Relaxed structures from a DFT study of a 5-layer stack of WSe2 in AbA BcB CaC BcB CaC stacking; sites lettered from the bottom, anions in capitals

They can include metastable forms, forms that only their symmetry keeps from distorting, and reference structures, such as a clean host or a free molecule. Many lattices were held, and may come from another functional.

A free-standing sheet (10 Se and 5 W atoms), relaxed in r2SCAN+rVV10:
15
Lattice="2.8606 -1.6516 0 2.8606 1.6516 0 0 0 44" pbc="T T F"
Se 0 0 7.117
W 1.907 0 8.784
Se 0 0 10.452
Se 1.907 0 13.728
W 3.814 0 15.395
Se 1.907 0 17.063
Se 3.814 0 20.332
W 0 0 21.999
Se 3.814 0 23.666
Se 1.907 0 26.937
W 3.814 0 28.604
Se 1.907 0 30.272
Se 3.814 0 33.55
W 0 0 35.217
Se 3.814 0 36.884

A free-standing sheet (10 Se and 5 W atoms), relaxed in rev-vdW-DF2:
15
Lattice="2.857 -1.6495 0 2.857 1.6495 0 0 0 44" pbc="T T F"
Se 0 0 7.192
W 1.905 0 8.878
Se 0 0 10.566
Se 1.905 0 13.751
W 3.809 0 15.438
Se 1.905 0 17.127
Se 3.809 0 20.311
W 0 0 21.999
Se 3.809 0 23.687
Se 1.905 0 26.873
W 3.809 0 28.561
Se 1.905 0 30.249
Se 3.809 0 33.436
W 0 0 35.123
Se 3.809 0 36.81

A free-standing sheet (10 Se and 5 W atoms), relaxed in optB86b-vdW:
15
Lattice="2.855 -1.6483 0 2.855 1.6483 0 0 0 44" pbc="T T F"
Se 0 0 7.165
W 1.903 0 8.851
Se 0 0 10.541
Se 1.903 0 13.737
W 3.807 0 15.425
Se 1.903 0 17.114
Se 3.807 0 20.311
W 0 0 21.999
Se 3.807 0 23.687
Se 1.903 0 26.885
W 3.807 0 28.574
Se 1.903 0 30.263
Se 3.807 0 33.462
W 0 0 35.15
Se 3.807 0 36.837

A free-standing sheet (10 Se and 5 W atoms), relaxed in LDA:
15
Lattice="2.8167 -1.6262 0 2.8167 1.6262 0 0 0 44" pbc="T T F"
Se 0 0 7.474
W 1.878 0 9.144
Se 0 0 10.817
Se 1.878 0 13.896
W 3.756 0 15.567
Se 1.878 0 17.241
Se 3.756 0 20.326
W 0 0 21.998
Se 3.756 0 23.671
Se 1.878 0 26.759
W 3.756 0 28.431
Se 1.878 0 30.105
Se 3.756 0 33.186
W 0 0 34.858
Se 3.756 0 36.529
